Relaxed structures from a DFT study of an interstitial N2 molecule in amorphous In-Ga oxide (In:Ga = 2:1)

They can include metastable forms and reference structures, such as a clean host or a free molecule. Learned potentials proposed many of the starting structures, and made any amorphous part.

A periodic cell (Ga24In48N2O108), relaxed in r2SCAN:
182
Lattice="13.1881 0 0 0 13.1881 0 0 0 13.1881" pbc="T T T"
In 2.395 0.865 0.264
In 8.371 0.979 0.253
O 7.528 7.372 0.347
O 12.001 10.478 0.288
In 0.814 10.978 0.361
O 2.724 11.951 0.491
O 10.273 12.762 0.524
O 10.564 8.152 0.562
O 2.49 6.999 0.656
Ga 4.409 11.198 0.807
O 12.022 3.189 0.851
O 3.878 3.697 0.944
Ga 0.666 7.047 0.918
Ga 8.82 8.542 0.921
In 10.085 4.033 1.014
O 8.172 10.275 0.961
In 11.748 1.044 1.092
Ga 0.335 4.09 1.243
O 6.506 2.042 1.311
O 7.624 4.798 1.404
O 0.681 0.716 1.488
O 0.449 8.784 1.516
Ga 11.765 9.226 1.622
O 9.687 2.095 1.659
O 5.651 8.443 1.846
O 12.951 5.799 1.925
O 7.864 13.108 2.049
O 3.644 0.898 2.064
In 9.47 11.781 2.203
In 3.648 7.662 2.33
In 5.814 0.29 2.438
Ga 6.889 3.464 2.422
In 6.852 6.663 2.361
O 5.246 11.395 2.442
O 1.5 3.821 2.604
O 4.786 5.995 2.584
O 0.677 11.293 2.589
O 8.352 8.218 2.735
O 3.094 9.606 2.701
O 10.139 5.169 2.773
In 6.817 9.971 2.839
In 3.37 2.891 2.905
O 10.924 10.379 2.892
O 10.964 0.074 3.074
In 1.893 13.043 3.128
O 11.66 7.992 3.154
Ga 11.565 6.172 3.298
N 12.415 2.308 3.454
O 5.351 3.457 3.466
In 1.126 9.342 3.511
In 9.553 1.614 3.666
O 1.97 7.292 3.822
O 7.923 3.019 3.922
O 8.469 10.745 3.881
In 12.176 11.838 4.049
In 1.395 5.263 4.118
In 9.885 8.759 4.051
O 7.012 5.69 4.158
Ga 3.942 10.346 4.16
N 13.104 2.591 4.253
Ga 5.006 5.266 4.318
O 5.734 0.671 4.457
O 2.553 1.5 4.48
O 3.199 11.96 4.466
O 3.22 4.417 4.6
In 8.956 4.932 4.615
O 12.61 5.485 4.675
O 5.596 9.752 4.659
O 10.382 3.225 4.883
O 0.557 12.955 4.86
O 10.024 6.753 5.017
O 0.001 10.172 5.079
O 8.808 0.415 5.165
In 6.24 2.539 5.248
O 4.652 6.841 5.399
O 2.692 9.591 5.452
In 4.1 0.208 5.681
In 9.007 11.534 5.785
Ga 1.219 1.212 5.871
In 2.774 7.533 5.88
O 11.079 11.811 5.949
O 5.5 4.386 6.03
O 9.844 9.367 6.039
Ga 6.316 9.534 6.334
In 1.507 11.216 6.315
Ga 11.314 2.893 6.389
O 7.228 7.993 6.434
O 1.602 5.798 6.498
In 3.409 3.787 6.644
In 12.666 6.201 6.61
O 4.568 2.019 6.652
In 11.808 9.889 6.749
O 7.203 11.102 6.707
Ga 8.86 1.191 6.793
O 12.455 1.429 6.75
O 8.235 5.357 6.768
In 6.17 6.213 6.775
O 1.595 2.737 6.873
In 9.23 7.442 6.883
O 2.26 13.128 6.871
O 7.297 2.108 7.056
O 12.935 8.164 7.195
O 9.899 2.54 7.489
O 12.155 4.165 7.485
O 4.897 12.53 7.55
O 9.357 12.914 7.75
O 13.009 11.37 7.804
O 10.937 6.607 7.928
O 2.99 7.716 7.92
In 11.559 12.919 7.968
O 5.45 9.662 8.129
In 8.321 3.795 8.157
O 2.431 10.653 8.319
Ga 6.35 11.557 8.326
In 5.641 1.652 8.402
O 3.828 4.742 8.448
In 0.253 2.602 8.458
Ga 3.61 9.266 8.606
In 2.163 5.933 8.693
O 11.027 9.444 8.696
O 5.908 6.572 8.828
In 3.127 12.694 8.8
O 8.7 8.202 8.885
Ga 11.37 5.077 9.008
Ga 12.147 7.922 9.008
O 13.159 6.08 9.19
O 6.568 -0.001 9.419
O 6.598 3.377 9.358
O 12.171 1.25 9.499
O 9.52 4.929 9.475
O 7.837 10.878 9.46
O 3.916 1.357 9.577
In 6.707 8.323 9.604
Ga 9.605 10.074 9.654
O 1.27 12.931 9.677
O 1.553 3.524 9.777
In 0.606 10.914 9.79
In 8.689 12.983 9.79
O 8.939 1.949 9.88
Ga 9.256 6.738 9.93
O 0.244 8.874 9.942
O 10.571 11.916 9.857
In 5.277 5.059 10.157
O 11.91 3.988 10.425
O 3.592 8.772 10.382
O 4.161 11.677 10.446
O 10.936 7.208 10.556
Ga 2.855 2.407 10.728
O 2.211 6.161 10.855
O 7.739 6.746 10.891
Ga 0.096 0.521 10.983
In 10.732 2.364 10.961
Ga 7.667 2.785 10.993
In 0.479 4.886 11.081
In 1.606 8.072 11.245
In 5.334 0.005 11.29
O 3.959 3.818 11.305
O 6.357 9.345 11.354
O 9.523 9.989 11.523
Ga 3.593 10.273 11.451
O 12.997 11.928 11.574
O 1.434 1.618 11.725
O 6.654 4.168 11.792
O 1.744 10.075 11.819
O 8.496 12.692 11.847
O 6.696 1.5 11.887
In 10.902 11.64 12.038
O 11.806 1.053 12.118
O 4.957 6.307 12.09
In 7.595 10.841 12.121
O 3.993 1.298 12.238
O 9.13 2.866 12.355
Ga 11.151 7.024 12.375
O 13.028 6.964 12.418
In 7.924 5.561 12.57
In 3.271 5.255 12.836
O 10.049 5.579 12.768
In 5.592 8.105 12.827
In 5.284 2.838 12.893
O 1.266 4.495 12.925
O 5.801 11.943 12.928
O 4.153 9.622 13.082

A periodic cell (Ga24In48N2O108), relaxed in HSE06:
182
Lattice="13.1881 0 0 0 13.1881 0 0 0 13.1881" pbc="T T T"
In 8.381 0.98 0.247
In 2.411 0.822 0.268
O 12.033 10.497 0.31
O 7.519 7.353 0.35
In 0.841 10.947 0.416
O 10.548 8.186 0.53
O 2.751 11.924 0.462
O 10.296 12.762 0.516
O 2.485 6.977 0.693
Ga 4.448 11.194 0.779
O 12.042 3.176 0.905
O 3.902 3.724 0.946
Ga 0.665 7.07 0.933
Ga 8.804 8.53 0.921
O 8.171 10.264 0.95
In 10.115 4.018 1.022
In 11.77 1.034 1.086
Ga 0.348 4.111 1.238
O 6.493 2.045 1.331
O 7.596 4.802 1.41
O 0.694 0.683 1.486
O 0.439 8.789 1.572
Ga 11.75 9.232 1.624
O 9.688 2.092 1.662
O 5.652 8.439 1.831
O 12.944 5.807 1.912
O 7.863 13.102 2.014
O 3.635 0.911 2.065
In 9.473 11.79 2.192
In 3.652 7.669 2.323
Ga 6.88 3.47 2.438
In 6.837 6.658 2.362
O 5.279 11.411 2.408
In 5.828 0.299 2.456
O 1.521 3.863 2.598
O 4.783 6.019 2.62
O 0.71 11.298 2.611
O 8.331 8.219 2.732
O 3.112 9.602 2.715
O 10.148 5.14 2.782
In 6.812 9.968 2.825
In 3.37 2.904 2.898
O 10.917 10.386 2.894
O 10.965 0.073 3.069
O 11.591 7.974 3.117
In 1.9 13.057 3.143
Ga 11.565 6.161 3.287
N 12.474 2.292 3.473
O 5.338 3.461 3.481
In 1.153 9.364 3.533
In 9.566 1.624 3.667
O 1.984 7.306 3.832
O 7.918 3.011 3.931
O 8.457 10.755 3.855
In 9.864 8.745 4.039
In 12.174 11.843 4.05
In 1.409 5.285 4.125
O 7.012 5.67 4.143
Ga 3.946 10.357 4.167
N 13.111 2.659 4.273
Ga 5.003 5.268 4.336
O 3.243 11.987 4.44
O 5.732 0.69 4.462
O 2.549 1.504 4.476
O 3.211 4.42 4.627
In 8.947 4.926 4.611
O 12.632 5.536 4.674
O 5.598 9.763 4.659
O 10.386 3.219 4.884
O 0.556 12.953 4.864
O 9.985 6.744 5.015
O 13.185 10.18 5.08
O 8.821 0.419 5.158
In 6.234 2.551 5.256
O 4.659 6.833 5.428
O 2.676 9.613 5.441
In 4.114 0.207 5.69
In 8.998 11.536 5.749
Ga 1.242 1.197 5.872
In 2.795 7.553 5.864
O 11.057 11.799 5.933
O 5.495 4.385 6.044
O 9.832 9.355 6.011
Ga 6.322 9.53 6.334
In 1.482 11.213 6.334
Ga 11.301 2.887 6.399
O 7.212 7.982 6.443
O 1.6 5.846 6.499
In 12.677 6.207 6.62
O 4.567 2.016 6.668
In 3.408 3.777 6.658
In 11.779 9.893 6.733
O 7.216 11.095 6.699
Ga 8.846 1.189 6.788
O 12.44 1.425 6.756
O 8.215 5.343 6.771
In 6.167 6.205 6.796
O 1.601 2.717 6.877
In 9.22 7.432 6.872
O 2.274 13.106 6.861
O 7.284 2.099 7.057
O 12.893 8.176 7.187
O 9.871 2.548 7.476
O 12.16 4.151 7.487
O 4.904 12.527 7.556
O 12.976 11.376 7.794
O 9.363 12.932 7.756
O 10.94 6.595 7.919
O 3.008 7.757 7.894
In 11.544 12.931 7.968
O 5.459 9.671 8.136
In 8.312 3.795 8.157
O 2.419 10.662 8.311
Ga 6.367 11.551 8.318
In 5.647 1.637 8.408
In 0.254 2.582 8.441
O 3.784 4.752 8.451
Ga 3.617 9.294 8.614
In 2.175 6.004 8.667
O 10.982 9.441 8.669
O 5.897 6.545 8.848
In 3.129 12.687 8.803
O 8.683 8.135 8.86
Ga 11.383 5.073 9.003
Ga 12.116 7.933 8.99
O 13.173 6.074 9.161
O 6.602 3.363 9.362
O 7.86 10.892 9.446
O 6.567 13.175 9.424
O 12.174 1.256 9.496
O 9.534 4.912 9.454
O 3.937 1.334 9.592
In 6.731 8.275 9.612
Ga 9.624 10.139 9.655
O 1.265 12.928 9.653
O 1.543 3.436 9.795
In 0.577 10.931 9.765
In 8.688 12.996 9.798
O 8.95 1.946 9.902
Ga 9.267 6.712 9.921
O 0.214 8.9 9.915
O 10.57 11.935 9.853
In 5.262 5.039 10.169
O 11.909 4.006 10.44
O 3.53 8.797 10.377
O 4.11 11.687 10.479
O 10.942 7.19 10.553
Ga 2.867 2.372 10.748
O 2.178 6.179 10.826
O 7.767 6.712 10.904
Ga 0.097 0.517 10.975
In 10.741 2.373 10.963
Ga 7.668 2.779 11.004
In 0.521 4.838 11.032
In 1.535 8.071 11.226
In 5.328 0.005 11.286
O 3.947 3.813 11.311
O 6.414 9.309 11.347
O 9.543 10.022 11.514
Ga 3.531 10.276 11.47
O 12.976 11.925 11.531
O 1.462 1.559 11.74
O 6.655 4.165 11.8
O 8.494 12.696 11.847
O 6.695 1.499 11.899
O 1.706 10.034 11.876
In 10.921 11.63 12.047
O 11.829 1.087 12.12
O 4.926 6.316 12.074
In 7.609 10.84 12.116
O 4.008 1.298 12.255
O 9.139 2.866 12.359
Ga 11.155 7.027 12.376
O 13.028 7.031 12.442
In 7.94 5.543 12.586
In 3.266 5.257 12.842
O 10.061 5.58 12.802
In 5.6 8.097 12.808
In 5.288 2.837 12.905
O 1.255 4.514 12.905
O 5.818 11.922 12.879
O 4.18 9.62 13.063
